Relaxed structures: amorphous SiO2/HfO2 with an oxide layer of 75% W and 25% Ti

Each slab has the added oxide between SiO2 below and HfO2 above. Learned potentials melted, quenched and relaxed it. DFT then relaxed only its middle, for up to 12 steps.

A slab (Hf24O118Si24Ti2W6), relaxed in r2SCAN:
174
Lattice="10.5 0 0 0 10.5 0 0 0 30" pbc="T T F"
O 7.79 6.24 5.095
O 4.939 6.402 5.146
O 10.41 6.859 5.085
O 6.233 4.165 5.32
O 9.533 4.225 5.425
O 2.525 7.428 5.47
O 0.733 9.463 5.456
O 2.498 0.951 5.635
Si 6.339 5.727 5.65
O 10.414 1.648 5.741
O 7.831 2.153 5.716
Si 9.263 5.832 5.677
Si 0.988 7.881 5.805
O 5.089 1.95 5.879
Si 1.001 0.464 6.083
Si 6.422 2.822 6.187
Si 9.294 2.764 6.151
Si 3.802 6.824 6.262
Si 3.625 1.691 6.546
O 2.949 3.075 7.033
O 4.55 7.909 7.227
O 3.467 5.588 7.295
O 6.349 5.993 7.256
O 9.305 6.053 7.301
O 0.857 7.606 7.407
O 1.061 4.887 7.644
O 0.977 0.293 7.688
O 7.126 8.416 7.731
O 3.947 0.714 7.78
O 9.174 3.035 7.774
O 6.599 3.22 7.774
Si 2.572 4.368 7.907
Si 0.24 6.236 8.037
Si 5.906 7.375 7.962
O 9.079 9.995 8.42
O 6.504 0.295 8.525
Si 7.905 3.385 8.751
Si 7.565 9.588 8.75
Si 0.05 10.426 8.939
Si 4.971 0.545 8.988
O 2.678 3.947 9.484
O 8.075 4.825 9.547
O 5.667 7.179 9.546
O 0.31 6.402 9.618
O 0.788 9.292 9.825
O 4.444 9.778 9.836
O 10.376 1.223 9.876
O 4.887 1.849 9.938
O 7.775 2.341 9.986
O 7.431 9.013 10.274
Si 6.436 7.834 10.825
Si 2.349 3.741 11.078
Si 8.156 5.297 11.127
Si 0.521 6.203 11.21
Si 1.153 9.135 11.398
Si 4.196 9.557 11.423
Si 0.084 1.454 11.458
O 1.204 2.643 11.513
O 7.309 6.633 11.453
Si 4.776 1.941 11.552
Si 7.727 2.514 11.602
O 1.782 5.212 11.551
O 9.661 5.491 11.682
O 2.732 8.967 11.675
O 3.735 3.191 11.801
O 0.59 7.684 11.875
O 5.351 8.487 11.854
O 7.612 4.071 12.014
O 0.589 0.018 12.099
O 4.215 0.524 12.137
O 9.143 1.871 12.13
O 6.295 1.968 12.154
O 7.782 8.568 13.81
O 10.15 7.343 14.693
O 7.802 5.886 14.942
O 7.337 0.862 15.021
O 4.4 4.55 15.014
W 8.391 7.834 15.205
O 2.049 6.166 15.469
O 7.291 3.331 15.983
W 0.682 6.853 16.245
O 9.036 9.214 16.232
W 8.256 4.855 16.379
O 6.783 7.833 16.446
W 6.761 1.509 16.469
W 4.021 3.917 16.535
O 2.306 3.293 16.643
O 9.851 3.97 16.56
O 5.03 2.402 16.741
O 9.29 6.495 16.818
O 0.985 8.415 16.98
O 5.854 10.408 17.049
O 4.316 8.214 17.651
O 7.966 1.38 17.8
O 4.302 5.142 17.814
O 0.894 5.77 17.846
W 5.95 8.695 17.807
Hf 0.86 3.762 17.926
O 7.411 5.211 17.891
O 0.447 0.172 17.995
Ti 9.837 9.308 17.968
O 7.853 9.248 18.562
O 10.47 2.595 19.249
O 6.038 7.194 19.337
O 10.106 7.894 19.32
O 2.165 4.503 19.526
O 5.678 9.771 19.612
Hf 7.519 0.494 19.688
O 5.777 1.713 19.718
O 2.74 1.923 19.656
O 9.519 5.006 19.727
O 2.558 7.102 19.717
Hf 4.224 5.922 19.817
O 2.691 9.996 19.802
Hf 0.977 0.745 19.897
O 5.958 4.647 19.909
Hf 7.637 5.796 19.902
Hf 0.778 6.172 19.982
O 9.524 10.427 19.967
Ti 4.181 0.775 20.272
O 7.966 2.2 20.882
Hf 9.663 3.38 21.098
O 7.895 7.407 21.137
Hf 6.101 3.151 21.192
Hf 2.486 3.312 21.198
Hf 6.067 8.491 21.183
Hf 2.574 8.552 21.194
Hf 9.578 8.745 21.154
O 4.391 7.39 21.336
O 0.782 2.139 21.508
O 4.049 4.733 21.509
O 0.733 7.468 21.526
O 4.258 2.121 21.601
O 7.79 4.624 21.626
O 0.788 4.743 21.625
O 0.855 9.946 21.601
O 7.61 9.946 21.568
O 4.32 9.955 21.69
O 6.021 3.549 23.287
O 9.522 3.55 23.288
O 2.523 3.55 23.287
O 2.52 8.8 23.288
O 6.022 8.8 23.29
O 9.522 8.8 23.29
O 2.523 0.825 23.483
O 6.025 0.824 23.483
O 9.522 0.824 23.488
O 2.525 6.075 23.48
O 6.022 6.074 23.484
O 9.523 6.073 23.487
Hf 0.774 4.961 23.771
Hf 4.273 4.96 23.772
Hf 7.771 4.961 23.772
Hf 0.773 10.21 23.775
Hf 4.272 10.212 23.772
Hf 7.772 10.211 23.777
Hf 2.524 2.297 24.87
Hf 6.023 2.296 24.87
Hf 9.522 2.296 24.872
Hf 2.524 7.545 24.87
Hf 6.022 7.545 24.873
Hf 9.524 7.545 24.873
O 0.773 3.587 25.241
O 4.272 3.589 25.243
O 7.769 3.588 25.243
O 0.773 8.835 25.245
O 4.269 8.839 25.242
O 7.772 8.838 25.248
O 0.773 1.148 25.297
O 4.274 1.149 25.297
O 7.772 1.148 25.302
O 0.776 6.396 25.296
O 4.273 6.398 25.299
O 7.771 6.399 25.297

A slab (Hf24O118Si24Ti2W6), relaxed in r2SCAN:
174
Lattice="10.5 0 0 0 10.5 0 0 0 30" pbc="T T F"
O 7.074 5.351 5.141
O 8.519 3.264 5.212
O 4.987 6.878 5.301
O 9.658 9.838 5.332
O 0.181 1.954 5.48
O 0.359 4.674 5.492
O 10.15 7.222 5.503
O 5.812 2.971 5.579
O 3.707 4.437 5.615
O 2.232 6.563 5.57
O 7.643 7.976 5.581
Si 7.146 3.866 5.809
Si 6.57 6.749 5.791
Si 9.993 3.36 5.903
Si 3.713 6.039 5.963
Si 9.18 8.419 6.008
Si 0.029 0.477 6.131
Si 0.732 6.16 6.072
O 3.584 1.677 6.223
Si 4.358 3.107 6.312
O 1.559 10.446 6.34
Si 2.772 0.63 7.182
O 7.267 3.893 7.434
O 6.54 6.491 7.379
O 9.819 3.483 7.514
O 9.779 0.637 7.576
O 3.912 6.239 7.567
O 9.44 8.628 7.627
O 0.684 6.24 7.702
O 3.672 9.899 7.784
O 4.418 3.445 7.883
O 2.139 1.494 8.41
Si 8.556 4.02 8.389
Si 5.299 6.483 8.391
O 8.817 5.601 8.712
Si 9.726 9.904 8.652
Si 10.275 6.266 9.039
O 5.242 7.98 8.957
Si 4.59 9.442 9.079
O 5.821 10.474 9.346
Si 4.716 3.764 9.409
O 5.202 5.329 9.543
O 8.358 9.904 9.516
O 0.429 9.739 9.665
O 8.477 3.233 9.781
O 0.78 5.354 9.904
O 9.937 7.555 9.908
Si 2.179 2.077 9.975
O 5.908 2.954 10.096
O 3.416 3.116 10.103
Si 7.088 10.306 10.358
O 3.865 9.375 10.523
O 0.955 2.95 10.646
Si 7.324 2.744 10.773
O 1.742 7.974 11.002
Si 0.203 8.576 10.982
O 2.325 0.918 11.109
O 7.473 1.192 11.081
Si 1.06 4.486 11.189
Si 3.111 8.502 11.62
O 6.784 9.362 11.671
O 2.559 4.838 11.793
O 0.245 9.94 12.051
O 7.412 3.458 12.231
O 3.94 7.208 12.171
O 10.484 4.964 12.33
O 9.942 7.678 12.306
Si 1.601 0.209 12.37
Si 3.078 5.976 12.809
O 2.707 9.535 12.901
Si 0.015 6.431 13.09
O 1.673 6.707 13.308
Ti 6.633 9.859 13.415
O 1.433 1.248 13.613
O 6.825 1.175 13.734
W 7.394 2.91 14.018
O 5.051 9.439 14.018
O 7.425 5.032 14.277
O 3.567 5.491 14.258
O 8.942 2.675 14.668
O 10.298 6.217 14.686
O 1.36 3.795 14.778
O 7.564 9.049 14.853
W 1.988 2.157 15.148
O 3.656 2.449 15.128
O 6.159 3.269 15.343
Hf 1.685 5.74 15.254
Hf 3.53 9.188 15.318
W 6.514 5.177 15.814
O 2.495 0.194 15.89
O 6.149 6.946 15.892
O 2.424 7.65 15.897
W 6.912 8.859 16.544
O 4.823 4.796 16.842
O 4.971 9.299 16.82
O 0.346 9.369 16.814
O 1.236 2.148 16.863
O 7.688 4.791 17.052
O 1.199 5.658 17.209
O 7.536 10.38 17.223
O 8.067 7.908 17.455
Hf 1.161 7.793 17.64
Hf 1.265 0.318 17.733
O 2.537 9.119 18.366
O 3.88 6.717 18.535
W 4.568 5.019 18.603
O 9.935 0.612 18.725
O 9.529 5.749 18.816
O 2.992 0.978 18.907
O 5.786 1.09 18.887
O 2.964 4.282 18.893
O 6.334 6.034 18.918
O 9.585 3.328 19.038
Hf 0.776 4.572 19.001
O 6.314 8.944 19.049
Hf 4.465 9.854 18.996
O 5.847 3.646 19.137
O 10.149 8.492 19.149
Hf 8.46 9.574 19.051
Hf 7.873 4.463 19.201
O 1.357 6.895 19.478
O 1.185 2.795 20.135
Hf 9.731 1.734 20.34
W 5.837 2 20.415
Hf 9.807 6.904 20.373
Hf 3.067 6.993 20.445
Hf 6.303 7.335 20.398
Ti 2.502 1.653 20.533
O 7.624 2.737 20.505
O 8.128 8.097 20.549
O 4.396 8.403 20.536
O 8.239 0.257 20.715
O 4.297 2.794 20.842
O 4.514 5.65 20.783
O 1.081 0.44 20.89
O 4.674 0.363 20.877
O 0.731 5.26 20.921
O 8.006 5.564 20.876
O 2.748 1.482 22.489
O 6.253 1.479 22.488
O 9.751 1.482 22.492
O 2.748 6.733 22.49
O 6.253 6.729 22.486
O 9.754 6.73 22.486
O 2.751 4.203 22.685
O 6.251 4.202 22.679
O 9.752 4.202 22.687
O 2.75 9.454 22.687
O 6.252 9.451 22.682
O 9.75 9.453 22.682
Hf 0.999 0.069 22.974
Hf 4.502 0.066 22.971
Hf 8.001 0.068 22.973
Hf 1.002 5.318 22.974
Hf 4.501 5.317 22.97
Hf 8.002 5.316 22.968
Hf 2.751 2.73 24.074
Hf 6.251 2.731 24.071
Hf 9.75 2.73 24.078
Hf 2.75 7.981 24.075
Hf 6.252 7.979 24.071
Hf 9.75 7.98 24.072
O 1.001 1.436 24.449
O 4.5 1.434 24.443
O 8.001 1.436 24.448
O 0.999 6.685 24.448
O 4.503 6.683 24.444
O 8.002 6.685 24.441
O 1.001 3.879 24.501
O 4.502 3.876 24.497
O 7.997 3.878 24.499
O 0.998 9.128 24.5
O 4.502 9.125 24.498
O 8 9.127 24.499

A slab (Hf24O118Si24Ti2W6), relaxed in r2SCAN:
174
Lattice="10.5 0 0 0 10.5 0 0 0 30" pbc="T T F"
O 1.726 0.815 5.115
O 8.563 4.352 5.169
O 8.873 7.211 5.248
O 9.904 9.843 5.236
O 4.494 1.259 5.314
O 7.326 1.817 5.439
O 9.898 2.016 5.473
O 2.766 3.223 5.496
O 5.592 3.574 5.72
Si 0.227 0.651 5.777
Si 2.967 1.622 5.807
Si 8.208 5.837 5.824
O 6.58 5.995 5.777
Si 8.563 2.838 5.854
Si 5.797 2.002 5.982
O 1.761 5.754 6.001
Si 9.53 8.482 6.064
Si 2.728 4.519 6.45
Si 5.654 4.928 6.585
O 0.451 7.987 6.618
O 4.114 5.325 6.711
Si 1.43 6.865 7.152
O 8.553 8.902 7.277
O 0.432 0.506 7.393
O 2.876 1.287 7.401
O 8.64 5.703 7.395
O 8.455 3.114 7.468
O 5.712 1.647 7.553
O 2.737 7.598 7.782
O 2.188 3.916 7.865
O 6.353 4.644 8.032
Si 7.969 4.474 8.242
Si 1.719 0.686 8.376
O 0.811 6.047 8.404
O 6.681 10.021 8.695
Si 8.082 9.222 8.774
Si 5.966 0.94 8.953
O 2.199 9.792 9.028
Si 1.646 4.827 9.073
Si 2.806 8.325 9.227
O 7.883 7.84 9.609
O 1.358 1.598 9.667
O 4.351 8.242 9.736
O 9.109 10.144 9.652
O 4.61 0.689 9.809
O 8.365 4.491 9.781
O 6.879 1.924 9.86
O 2.928 5.318 9.963
O 0.619 4.149 10.087
O 1.95 7.627 10.459
Si 2.602 6.32 11.219
Si 7.748 7.737 11.228
Si 1.361 1.4 11.291
Si 4.705 8.197 11.333
Si 9.248 10.295 11.277
Si 4.337 0.613 11.416
Si 8.235 4.672 11.379
Si 7 1.945 11.479
O 0.275 0.227 11.635
O 2.892 1.209 11.743
Si 0.617 4.221 11.705
O 7.811 6.196 11.681
O 6.268 8.2 11.655
O 8.243 0.959 11.842
O 7.235 3.499 11.923
O 8.809 8.818 11.863
O 4.19 9.595 11.942
O 3.939 6.885 11.953
O 5.589 1.406 12.105
O 0.987 2.722 12.17
O 9.616 4.487 12.172
O 1.607 5.446 12.173
O 9.542 6.432 14.405
O 6.416 6.643 14.357
O 1.876 0.295 14.457
O 1.926 7.503 14.679
O 4.32 8.956 14.704
O 4.358 4.641 14.805
O 7.266 9.94 14.964
O 9.737 0.889 15.078
O 7.242 3.685 15.05
Ti 2.595 9.106 15.091
W 6.069 5.082 15.175
Hf 6.141 8.462 15.385
W 1.03 1.524 15.52
W 0.221 6.896 15.548
O 2.405 2.75 15.608
O 10.446 3.105 15.558
O 0.029 8.777 15.616
O 1.251 5.329 15.724
Hf 8.663 2.64 16.119
Hf 8.9 9.809 16.169
Hf 2.916 4.593 16.253
O 7.752 8.007 16.56
O 5.961 5.489 16.824
O 2.777 9.176 16.929
O 1.058 0.774 17.107
O 9.988 6.665 17.211
O 5.15 8.281 17.223
O 8.324 1.021 17.256
O 3.796 1.05 17.416
O 3.15 6.468 17.412
O 8.778 3.862 17.69
O 3.553 3.688 17.964
W 3.681 8.004 18.182
O 9.304 9.313 18.185
Hf 8.451 7.423 18.391
Ti 4.969 1.889 18.453
O 6.377 3.235 18.487
O 6.111 0.622 18.734
Hf 2.464 0.35 18.758
O 1.728 8.876 19.039
O 1.6 5.006 19.071
Hf 8.018 0.124 19.237
O 1.291 2.187 19.162
O 7.379 5.718 19.185
O 7.099 8.719 19.226
W 7.917 3.827 19.328
O 4.05 9.567 19.445
W 2.696 3.619 19.637
O 4.559 7.107 19.646
O 3.673 1.882 19.828
O 8.61 2.103 19.778
O 9.778 7.239 20.03
O 9.489 4.29 20.349
O 9.635 0.002 20.547
O 3.984 4.473 20.534
Hf 0.433 5.644 20.624
Hf 5.738 5.641 20.621
Hf 0.477 8.899 20.558
Hf 5.695 9.049 20.601
Hf 0.039 1.835 20.706
O 1.547 0.295 20.957
O 6.877 3.967 20.991
O 6.903 0.026 21.092
O 1.482 3.673 21.172
O 1.575 7.242 21.178
O 6.612 7.287 21.235
O 0.361 2 22.756
O 5.61 2 22.763
O 0.359 5.501 22.758
O 5.608 5.502 22.763
O 0.358 8.999 22.758
O 5.607 9.001 22.764
O 2.889 2.001 22.956
O 8.138 2.001 22.96
O 2.887 5.5 22.957
O 8.136 5.503 22.961
O 2.886 9.001 22.957
O 8.135 9.002 22.96
Hf 1.775 0.251 23.241
Hf 7.024 0.252 23.248
Hf 1.776 3.749 23.241
Hf 7.026 3.751 23.247
Hf 1.774 7.25 23.241
Hf 7.022 7.252 23.25
Hf 4.361 1.999 24.347
Hf 9.613 2 24.345
Hf 4.359 5.499 24.347
Hf 9.612 5.501 24.344
Hf 4.358 9 24.348
Hf 9.611 9 24.344
O 0.406 0.251 24.712
O 5.655 0.25 24.72
O 0.407 3.748 24.712
O 5.656 3.75 24.717
O 0.406 7.251 24.715
O 5.654 7.25 24.722
O 3.214 0.251 24.77
O 8.466 0.252 24.773
O 3.215 3.75 24.771
O 8.467 3.753 24.772
O 3.214 7.25 24.769
O 8.467 7.253 24.773

A slab (Hf24O118Si24Ti2W6), relaxed in r2SCAN:
174
Lattice="10.5 0 0 0 10.5 0 0 0 30" pbc="T T F"
O 9.453 1.031 5.127
O 2.692 1.472 5.139
O 0.976 9.902 5.119
O 9.105 8.671 5.326
O 3.424 9.337 5.312
O 3.265 4.152 5.362
O 4.354 6.725 5.385
O 8.498 3.562 5.509
Si 9.963 10.041 5.638
Si 2.359 10.477 5.734
O 0.69 3.065 5.757
O 5.934 4.643 5.797
Si 9.647 2.476 5.922
Si 2.338 2.895 5.89
O 8.193 6.123 5.853
Si 4.397 5.188 6
Si 4.208 8.184 6.132
Si 7.524 4.675 6.237
O 5.645 8.907 6.411
Si 8.807 7.499 6.459
O 10.143 7.243 7.322
O 9.979 10.101 7.261
O 2.252 0.192 7.366
O 2.799 2.696 7.446
O 9.347 2.107 7.485
O 3.351 7.867 7.485
O 7.481 0.161 7.612
O 3.961 5.355 7.568
O 7.769 8.031 7.566
Si 6.704 9.219 7.596
O 7.533 4.379 7.823
Si 9.003 0.622 8.042
Si 2.952 1.328 8.311
Si 3.072 6.487 8.321
O 1.5 6.109 8.454
O 4.458 0.77 8.575
Si 10.476 6.456 8.669
O 5.973 9.174 9.029
O 9.831 5.022 9.184
Si 6.869 4.269 9.378
O 9.253 0.496 9.579
O 2.176 1.246 9.707
O 5.234 4.35 9.657
O 3.678 6.903 9.777
Si 5.148 10.354 9.761
O 9.753 7.255 9.93
O 7.348 2.917 10.169
O 7.489 5.541 10.216
O 2.561 3.664 10.353
Si 9.068 5.82 10.41
O 4.021 9.547 10.585
O 6.096 0.7 10.766
Si 4.066 4.14 10.806
Si 1.827 2.299 10.872
Si 9.835 0.941 10.997
O 0.21 2.32 10.955
Si 3.63 8.015 10.981
O 2.045 8.142 11.348
Si 7.1 1.824 11.385
O 0.249 10.22 11.483
O 4.561 2.889 11.692
O 8.513 1.183 11.86
O 3.753 5.317 11.853
O 9.521 5.563 11.937
O 4.576 7.619 12.247
Si 1.027 9.031 12.217
O 2.304 1.715 12.328
O 6.656 2.428 12.836
O 10.41 8 12.757
Si 5.168 2.935 13.207
Si 9.924 6.531 13.16
Ti 4.365 6.137 13.359
O 1.887 9.799 13.376
O 5.061 4.396 13.858
W 2.666 0.899 13.992
O 4.318 1.797 14.049
O 8.532 6.776 13.997
O 0.495 5.808 14.128
O 2.898 6.72 14.309
O 5.841 6.758 14.73
O 1.567 1.759 14.934
W 7.439 6.852 15.445
O 0.633 8.185 15.398
W 1.461 6.696 15.526
O 3.287 10.206 15.477
O 7.65 8.656 15.733
O 7.898 5.186 16.068
O 7.215 2.308 16.182
O 2.888 5.175 16.339
O 9.329 0.479 16.677
O 0.241 5.896 16.743
O 2.668 7.746 16.848
W 2.93 9.543 17.146
W 8.357 1.87 17.346
O 9.449 3.415 17.316
O 1.504 0.07 17.428
Ti 9.21 5.264 17.535
O 5.181 6.537 17.501
O 8.085 7.063 17.507
Hf 8.517 9.258 17.5
O 4.949 3.75 17.721
W 3.961 5.192 17.733
O 4.481 9.972 17.94
O 7.29 0.257 18.044
O 2.537 4.81 18.983
O 9.924 9.131 18.952
O 7.688 2.406 19.108
O 10.106 1.693 19.22
O 7.531 5.104 19.173
O 10.138 5.113 19.208
Hf 6.44 6.886 19.191
O 2.328 9.055 19.15
O 7.42 8.693 19.276
O 2.136 1.805 19.433
Hf 0.875 0.029 19.52
O 5.186 1.678 19.541
Hf 0.724 3.391 19.594
Hf 5.883 10.215 19.573
Hf 6.027 3.517 19.73
O 4.941 5.472 19.745
O 5.021 8.235 19.913
Hf 8.704 1.721 20.837
Hf 3.303 8.742 20.836
Hf 8.847 8.739 20.826
Hf 3.547 1.664 20.852
Hf 3.292 5.113 20.907
Hf 8.815 5.323 20.861
O 9.796 7.047 21.048
O 7.287 0.075 21.147
O 9.842 3.444 21.084
O 4.51 3.455 21.145
O 4.518 10.401 21.102
O 9.881 10.492 21.096
O 7.239 6.849 21.174
O 7.265 3.458 21.339
O 1.929 3.614 21.271
O 2.469 6.928 21.277
O 2.014 10.449 21.295
O 3.186 1.727 22.957
O 8.437 1.727 22.959
O 3.186 5.221 22.955
O 8.435 5.223 22.96
O 3.185 8.726 22.952
O 8.434 8.725 22.957
O 5.908 1.722 23.146
O 5.907 8.721 23.149
O 0.658 1.73 23.153
O 0.656 5.225 23.151
O 5.908 5.219 23.151
O 0.657 8.726 23.153
Hf 1.776 3.478 23.441
Hf 7.026 3.471 23.44
Hf 1.771 6.975 23.436
Hf 7.022 6.971 23.44
Hf 1.773 10.477 23.439
Hf 7.024 10.473 23.439
Hf 4.44 1.721 24.54
Hf 9.689 1.726 24.544
Hf 4.437 5.219 24.541
Hf 9.688 5.224 24.544
Hf 4.435 8.72 24.538
Hf 9.685 8.724 24.543
O 3.145 3.475 24.916
O 8.394 3.475 24.916
O 3.141 6.976 24.908
O 8.39 6.978 24.915
O 3.142 10.472 24.912
O 8.392 10.475 24.915
O 0.337 3.478 24.969
O 5.587 3.468 24.965
O 0.333 6.974 24.965
O 5.582 6.969 24.964
O 0.334 10.476 24.964
O 5.584 10.471 24.962

A slab (Hf24O118Si24Ti2W6), relaxed in r2SCAN:
174
Lattice="10.5 0 0 0 10.5 0 0 0 30" pbc="T T F"
O 9.097 1.572 5.07
O 8.231 4.339 5.159
O 7.171 6.848 5.16
O 8.261 9.441 5.216
O 0.413 10.182 5.459
Si 9.341 0.075 5.721
O 5.529 4.785 5.831
Si 7.1 5.345 5.841
Si 7.196 8.347 5.848
O 3.192 10.084 5.811
Si 8.939 3.014 5.862
O 5.653 8.899 5.866
O 5.599 0.946 6.045
O 2.897 3.779 6.283
O 10.487 3.394 6.373
Si 4.717 10.113 6.431
Si 1.708 10.411 6.443
O 1.726 1.472 6.882
O 7.702 2.66 6.886
Si 1.526 3.075 6.947
Si 4.393 4.19 6.889
Si 6.295 1.896 7.183
O 9.164 0.213 7.339
O 7.541 5.536 7.4
O 7.702 8.119 7.378
O 5.116 2.912 7.585
O 1.435 9.415 7.699
O 4.487 10.1 8.04
O 4.138 5.215 8.122
Si 7.386 6.855 8.344
O 6.744 0.899 8.374
O 1.603 3.578 8.48
O 3.049 7.446 8.638
Si 8.28 0.438 8.659
O 5.848 6.997 8.843
Si 1.95 8.588 8.991
Si 4.316 6.494 9.061
O 3.206 1.569 9.36
O 8.534 9.527 9.425
Si 3.899 0.11 9.492
O 8.272 6.571 9.648
O 0.534 8.111 9.646
O 8.966 1.539 9.691
Si 2.187 2.767 9.766
O 2.737 9.594 9.976
Si 9.835 9.037 10.284
O 5.026 0.06 10.646
O 0.889 2.274 10.557
O 4.142 6.129 10.627
O 3.023 3.758 10.691
Si 10.091 1.395 10.865
O 0.054 10.341 10.881
O 7.088 3.63 11.126
Si 8.498 6.71 11.245
O 9.128 8.191 11.432
Si 3.531 4.983 11.591
O 9.617 5.681 11.783
O 7.168 6.785 12.181
Si 5.253 0 12.254
O 9.663 1.741 12.403
O 4.715 4.372 12.538
O 2.323 5.559 12.48
O 5.964 1.416 12.649
W 6.239 3.277 12.566
O 6.152 9.221 12.632
Hf 0.529 6.093 13.066
O 3.847 10.388 13.053
O 1.589 1.191 13.347
Si 6.862 7.932 13.311
O 0.376 8.016 13.321
Si 0.014 1.341 13.742
O 7.237 3.775 13.856
O 8.239 8.442 13.995
Si 2.925 0.687 14.112
Si 9.806 8.791 14.265
O 10.002 10.4 14.307
O 5.87 7.234 14.403
O 10.352 5.18 14.643
O 3.786 1.902 14.739
O 10.475 2.552 14.835
O 4.595 4.514 15.385
O 2.402 10.236 15.357
O 3.273 6.94 15.562
W 4.838 6.267 15.67
O 10.139 8.033 15.679
W 0.291 3.987 16.054
O 2.02 4.097 16.128
O 7.891 1.073 16.244
Ti 3.794 2.936 16.265
O 7.788 6.535 16.273
W 9.148 7.205 17.021
O 2.44 1.79 17.103
W 2.151 -0.001 17.197
O 10.319 5.664 17.198
O 5.034 2.504 17.359
O 10.284 2.938 17.395
O 5.261 6.304 17.374
O 8.594 9.041 17.382
O 0.637 9.632 17.577
W 7.763 0.178 17.682
O 6.147 9.904 17.705
O 3.485 9.613 17.842
O 8.912 7.072 18.872
O 9.369 0.623 18.996
O 7.05 1.35 19.062
O 1.501 0.679 19.22
O 3.982 4.266 19.169
O 3.849 7.566 19.241
O 1.252 4.203 19.314
O 6.519 4.296 19.338
O 9.268 4.153 19.379
O 6.396 7.676 19.381
O 0.901 7.783 19.445
Hf 5.027 9.245 19.414
Hf 10.495 2.505 19.524
Hf 5.254 2.611 19.468
O 4.448 0.734 19.557
Hf 10.446 5.806 19.624
Hf 5.17 5.94 19.556
Ti 0.195 9.562 19.614
O 9.081 9.317 20.62
Hf 7.921 0.731 20.815
Hf 2.822 0.771 20.842
Hf 2.656 4.22 20.777
Hf 7.854 4.19 20.816
Hf 7.817 7.648 20.764
Hf 2.546 7.652 20.779
O 9.104 2.349 21.025
O 3.817 2.568 21.039
O 3.675 9.368 21.011
O 3.757 5.952 21.09
O 9.033 5.99 21.096
O 6.522 9.578 21.11
O 1.271 2.414 21.189
O 6.53 2.437 21.242
O 1.231 5.938 21.239
O 1.174 9.603 21.198
O 6.486 5.957 21.257
O 2.374 0.719 22.899
O 7.626 0.726 22.906
O 2.376 4.222 22.9
O 7.626 4.216 22.906
O 2.376 7.72 22.904
O 7.625 7.721 22.905
O 5.098 0.722 23.095
O 10.347 0.72 23.095
O 5.098 4.22 23.099
O 10.349 4.222 23.097
O 5.099 7.72 23.099
O 10.347 7.721 23.098
Hf 0.963 2.471 23.381
Hf 6.216 2.471 23.391
Hf 0.964 5.972 23.387
Hf 6.213 5.97 23.389
Hf 0.963 9.471 23.385
Hf 6.213 9.472 23.386
Hf 3.627 0.719 24.484
Hf 8.879 0.72 24.489
Hf 3.626 4.218 24.487
Hf 8.879 4.22 24.49
Hf 3.628 7.719 24.488
Hf 8.878 7.72 24.489
O 2.333 2.471 24.854
O 4.774 2.468 24.913
O 7.584 2.474 24.869
O 10.027 2.469 24.91
O 2.333 5.971 24.862
O 4.774 5.969 24.913
O 7.584 5.972 24.861
O 10.025 5.97 24.913
O 2.333 9.475 24.859
O 4.774 9.47 24.91
O 7.583 9.474 24.859
O 10.025 9.471 24.913
